Relaxed structures from a DFT study of CH3CH(C)CH3 adsorbed on Al-terminated γ-TiAl(110)

They can include metastable forms and reference structures, such as a clean host or a free molecule. Learned potentials proposed many of the starting structures, and made any amorphous part.

A slab (Al48C4H7Ti36), relaxed in rev-vdW-DF2 with the first 48 atoms held:
95
Lattice="12.1905 0 0 -4.0635 11.2331 0 0 0 25" pbc="T T F"
Al 0 1.404 6
Al 4.064 1.404 6
Al 8.127 1.404 6
Al 0 4.212 6
Al 4.064 4.212 6
Al 8.127 4.212 6
Al 0 7.021 6
Al 4.064 7.021 6
Al 8.127 7.021 6
Al 0 9.829 6
Al 4.064 9.829 6
Al 8.127 9.829 6
Ti 2.032 0 7.404
Ti 6.095 0 7.404
Ti 10.159 0 7.404
Ti 2.032 2.808 7.404
Ti 6.095 2.808 7.404
Ti 10.159 2.808 7.404
Ti -2.032 5.617 7.404
Ti 2.032 5.617 7.404
Ti 6.095 5.617 7.404
Ti -2.032 8.425 7.404
Ti 2.032 8.425 7.404
Ti 6.095 8.425 7.404
Al 0 1.404 8.808
Al 4.064 1.404 8.808
Al 8.127 1.404 8.808
Al 0 4.212 8.808
Al 4.064 4.212 8.808
Al 8.127 4.212 8.808
Al 0 7.021 8.808
Al 4.064 7.021 8.808
Al 8.127 7.021 8.808
Al 0 9.829 8.808
Al 4.064 9.829 8.808
Al 8.127 9.829 8.808
Ti 2.032 0 10.212
Ti 6.095 0 10.212
Ti 10.159 0 10.212
Ti 2.032 2.808 10.212
Ti 6.095 2.808 10.212
Ti 10.159 2.808 10.212
Ti -2.032 5.617 10.212
Ti 2.032 5.617 10.212
Ti 6.095 5.617 10.212
Ti -2.032 8.425 10.212
Ti 2.032 8.425 10.212
Ti 6.095 8.425 10.212
Al -0.002 1.395 11.633
Al 4.066 1.403 11.632
Al 8.126 1.4 11.63
Al -0.001 4.221 11.629
Al 4.063 4.209 11.637
Al 8.128 4.207 11.628
Al 0.004 7.028 11.631
Al 4.062 7.019 11.631
Al 8.126 7.031 11.633
Al 0.004 9.83 11.645
Al 4.068 9.828 11.625
Al 8.125 9.829 11.643
Ti 1.999 2.805 13.038
Ti 6.107 2.794 13.043
Ti 10.175 2.804 13.027
Ti 2.029 5.628 13.045
Ti 6.117 5.613 13.032
Ti 10.137 5.631 13.032
Ti 2.035 0.001 13.069
Ti -2.029 8.429 13.07
Ti 6.076 8.422 13.061
Ti 2.05 8.453 13.124
Ti 2.047 11.204 13.127
Ti 6.078 11.231 13.063
Al 4.026 1.443 14.332
Al 8.164 1.437 14.345
Al -0.036 6.993 14.334
Al 4.097 6.978 14.344
Al -0.011 1.399 14.361
Al -0.006 4.222 14.36
Al 4.068 4.208 14.354
Al 8.134 4.208 14.36
Al 8.121 7.027 14.361
Al -0.032 9.832 14.408
Al 4.104 9.826 14.409
Al 8.113 9.829 14.367
C 2.031 9.832 14.792
C 2.289 9.83 16.33
H 3.409 9.83 16.496
H 6.236 0.768 16.583
H 2.175 7.657 16.581
H 0.693 8.527 17.035
H 0.691 11.129 17.035
C 1.796 8.574 17.058
C 1.794 11.085 17.058
H 2.109 8.586 18.113
H 2.106 11.072 18.114

A slab (Al48C4H7Ti36), relaxed in rev-vdW-DF2 with the first 48 atoms held:
95
Lattice="12.1905 0 0 -4.0635 11.2331 0 0 0 25" pbc="T T F"
Al 0 1.404 6
Al 4.064 1.404 6
Al 8.127 1.404 6
Al 0 4.212 6
Al 4.064 4.212 6
Al 8.127 4.212 6
Al 0 7.021 6
Al 4.064 7.021 6
Al 8.127 7.021 6
Al 0 9.829 6
Al 4.064 9.829 6
Al 8.127 9.829 6
Ti 2.032 0 7.404
Ti 6.095 0 7.404
Ti 10.159 0 7.404
Ti 2.032 2.808 7.404
Ti 6.095 2.808 7.404
Ti 10.159 2.808 7.404
Ti -2.032 5.617 7.404
Ti 2.032 5.617 7.404
Ti 6.095 5.617 7.404
Ti -2.032 8.425 7.404
Ti 2.032 8.425 7.404
Ti 6.095 8.425 7.404
Al 0 1.404 8.808
Al 4.064 1.404 8.808
Al 8.127 1.404 8.808
Al 0 4.212 8.808
Al 4.064 4.212 8.808
Al 8.127 4.212 8.808
Al 0 7.021 8.808
Al 4.064 7.021 8.808
Al 8.127 7.021 8.808
Al 0 9.829 8.808
Al 4.064 9.829 8.808
Al 8.127 9.829 8.808
Ti 2.032 0 10.212
Ti 6.095 0 10.212
Ti 10.159 0 10.212
Ti 2.032 2.808 10.212
Ti 6.095 2.808 10.212
Ti 10.159 2.808 10.212
Ti -2.032 5.617 10.212
Ti 2.032 5.617 10.212
Ti 6.095 5.617 10.212
Ti -2.032 8.425 10.212
Ti 2.032 8.425 10.212
Ti 6.095 8.425 10.212
Al 0 1.399 11.63
Al 4.066 1.405 11.633
Al 8.123 1.4 11.633
Al 0.001 4.223 11.629
Al 4.062 4.216 11.637
Al 8.128 4.207 11.628
Al 0.007 7.028 11.634
Al 4.058 7.023 11.635
Al 8.127 7.028 11.631
Al 0.005 9.828 11.632
Al 4.058 9.825 11.632
Al 8.127 9.829 11.639
Ti 2.007 2.813 13.034
Ti 6.101 2.8 13.049
Ti 10.177 2.803 13.029
Ti 2.026 5.636 13.048
Ti 6.12 5.615 13.038
Ti 10.142 5.626 13.03
Ti 2.036 0.006 13.055
Ti 10.155 0 13.057
Ti -2.027 8.428 13.06
Ti 6.09 8.422 13.06
Ti 2.031 11.221 13.097
Ti 2.032 8.473 13.207
Al 4.031 1.44 14.343
Al 8.162 1.432 14.345
Al -0.049 6.987 14.342
Al 4.111 6.978 14.341
Al -0.002 1.402 14.36
Al -0.004 4.217 14.359
Al 4.058 4.211 14.356
Al 8.137 4.206 14.359
Al 8.13 7.028 14.359
Al -0.049 9.843 14.378
Al 4.112 9.836 14.378
Al 8.127 9.832 14.367
C 2.032 9.749 14.837
C 2.036 10.028 16.373
H 2.069 11.126 16.512
H 4.219 9.832 16.718
H -0.157 9.961 16.709
H 3.275 8.345 17.027
H 0.696 8.424 17.024
C 3.254 9.444 17.105
C 0.782 9.519 17.102
H 3.23 9.72 18.171
H 0.818 9.795 18.168

A slab (Al48C4H7Ti36), relaxed in rev-vdW-DF2 with the first 48 atoms held:
95
Lattice="12.1905 0 0 -4.0635 11.2331 0 0 0 25" pbc="T T F"
Al 0 1.404 6
Al 4.064 1.404 6
Al 8.127 1.404 6
Al 0 4.212 6
Al 4.064 4.212 6
Al 8.127 4.212 6
Al 0 7.021 6
Al 4.064 7.021 6
Al 8.127 7.021 6
Al 0 9.829 6
Al 4.064 9.829 6
Al 8.127 9.829 6
Ti 2.032 0 7.404
Ti 6.095 0 7.404
Ti 10.159 0 7.404
Ti 2.032 2.808 7.404
Ti 6.095 2.808 7.404
Ti 10.159 2.808 7.404
Ti -2.032 5.617 7.404
Ti 2.032 5.617 7.404
Ti 6.095 5.617 7.404
Ti -2.032 8.425 7.404
Ti 2.032 8.425 7.404
Ti 6.095 8.425 7.404
Al 0 1.404 8.808
Al 4.064 1.404 8.808
Al 8.127 1.404 8.808
Al 0 4.212 8.808
Al 4.064 4.212 8.808
Al 8.127 4.212 8.808
Al 0 7.021 8.808
Al 4.064 7.021 8.808
Al 8.127 7.021 8.808
Al 0 9.829 8.808
Al 4.064 9.829 8.808
Al 8.127 9.829 8.808
Ti 2.032 0 10.212
Ti 6.095 0 10.212
Ti 10.159 0 10.212
Ti 2.032 2.808 10.212
Ti 6.095 2.808 10.212
Ti 10.159 2.808 10.212
Ti -2.032 5.617 10.212
Ti 2.032 5.617 10.212
Ti 6.095 5.617 10.212
Ti -2.032 8.425 10.212
Ti 2.032 8.425 10.212
Ti 6.095 8.425 10.212
Al 0.001 1.394 11.633
Al 4.065 1.406 11.631
Al 8.123 1.397 11.631
Al -0.001 4.218 11.628
Al 4.064 4.216 11.637
Al 8.128 4.203 11.629
Al 0.001 7.025 11.63
Al 4.061 7.022 11.632
Al 8.129 7.03 11.633
Al -0.005 9.83 11.624
Al 4.059 9.828 11.646
Al 8.129 9.829 11.643
Ti 2.01 2.812 13.032
Ti 6.098 2.797 13.045
Ti 10.18 2.794 13.033
Ti 2.02 5.631 13.043
Ti 6.128 5.62 13.038
Ti 10.142 5.621 13.028
Ti 2.05 0.003 13.061
Ti -2.015 8.427 13.062
Ti 6.092 8.424 13.07
Ti 2.015 8.454 13.126
Ti 2.012 11.205 13.124
Ti 6.093 11.229 13.071
Al 4.029 1.447 14.344
Al 8.163 1.432 14.334
Al -0.037 6.988 14.345
Al 4.1 6.983 14.332
Al 0.006 1.398 14.36
Al -0.007 4.217 14.36
Al 4.059 4.217 14.354
Al 8.133 4.203 14.36
Al 8.137 7.026 14.361
Al -0.043 9.832 14.408
Al 4.093 9.826 14.408
Al 8.141 9.829 14.367
C 2.03 9.829 14.791
C 1.765 9.831 16.328
H 0.644 9.832 16.489
H 5.937 0.769 16.578
H 1.874 7.66 16.584
H 3.358 8.527 17.036
H 3.358 11.137 17.034
C 2.255 8.577 17.059
C 2.255 11.088 17.056
H 1.94 8.592 18.114
H 1.939 11.075 18.111

A slab (Al48C4H7Ti36), relaxed in rev-vdW-DF2 with the first 48 atoms held:
95
Lattice="12.1905 0 0 -4.0635 11.2331 0 0 0 25" pbc="T T F"
Al 0 1.404 6
Al 4.064 1.404 6
Al 8.127 1.404 6
Al 0 4.212 6
Al 4.064 4.212 6
Al 8.127 4.212 6
Al 0 7.021 6
Al 4.064 7.021 6
Al 8.127 7.021 6
Al 0 9.829 6
Al 4.064 9.829 6
Al 8.127 9.829 6
Ti 2.032 0 7.404
Ti 6.095 0 7.404
Ti 10.159 0 7.404
Ti 2.032 2.808 7.404
Ti 6.095 2.808 7.404
Ti 10.159 2.808 7.404
Ti -2.032 5.617 7.404
Ti 2.032 5.617 7.404
Ti 6.095 5.617 7.404
Ti -2.032 8.425 7.404
Ti 2.032 8.425 7.404
Ti 6.095 8.425 7.404
Al 0 1.404 8.808
Al 4.064 1.404 8.808
Al 8.127 1.404 8.808
Al 0 4.212 8.808
Al 4.064 4.212 8.808
Al 8.127 4.212 8.808
Al 0 7.021 8.808
Al 4.064 7.021 8.808
Al 8.127 7.021 8.808
Al 0 9.829 8.808
Al 4.064 9.829 8.808
Al 8.127 9.829 8.808
Ti 2.032 0 10.212
Ti 6.095 0 10.212
Ti 10.159 0 10.212
Ti 2.032 2.808 10.212
Ti 6.095 2.808 10.212
Ti 10.159 2.808 10.212
Ti -2.032 5.617 10.212
Ti 2.032 5.617 10.212
Ti 6.095 5.617 10.212
Ti -2.032 8.425 10.212
Ti 2.032 8.425 10.212
Ti 6.095 8.425 10.212
Al -0.002 1.405 11.632
Al 4.066 1.413 11.633
Al 8.129 1.409 11.63
Al -0.004 4.211 11.645
Al 4.066 4.212 11.643
Al 8.122 4.214 11.625
Al -0.004 7.013 11.631
Al 4.065 7.01 11.633
Al 8.129 7.023 11.631
Al 0.001 9.82 11.629
Al 4.062 9.834 11.628
Al 8.128 9.833 11.637
Ti 2.065 0.003 13.038
Ti 6.079 0.004 13.027
Ti 10.147 0.014 13.043
Ti -2.029 8.413 13.045
Ti 2.053 8.41 13.032
Ti 6.074 8.428 13.033
Ti 2.029 2.807 13.069
Ti 6.112 2.811 13.063
Ti 10.143 2.837 13.125
Ti 2.029 5.612 13.07
Ti 6.114 5.619 13.061
Ti 10.14 5.588 13.125
Al 0.038 1.365 14.331
Al 8.091 1.371 14.345
Al 0.037 7.048 14.334
Al 8.093 7.063 14.344
Al 4.074 1.409 14.361
Al 0.032 4.209 14.407
Al 4.078 4.212 14.367
Al 8.087 4.215 14.409
Al 4.069 7.014 14.361
Al 0.006 9.819 14.36
Al 4.057 9.833 14.36
Al 8.123 9.834 14.354
C 10.16 4.21 14.792
C 9.902 4.21 16.33
H 8.783 4.21 16.495
H 10.018 2.038 16.579
H -2.173 6.382 16.585
H -0.691 2.909 17.036
H -0.691 5.51 17.036
C 10.396 2.954 17.057
C -1.794 5.464 17.059
H 10.081 2.965 18.112
H 10.084 5.449 18.115
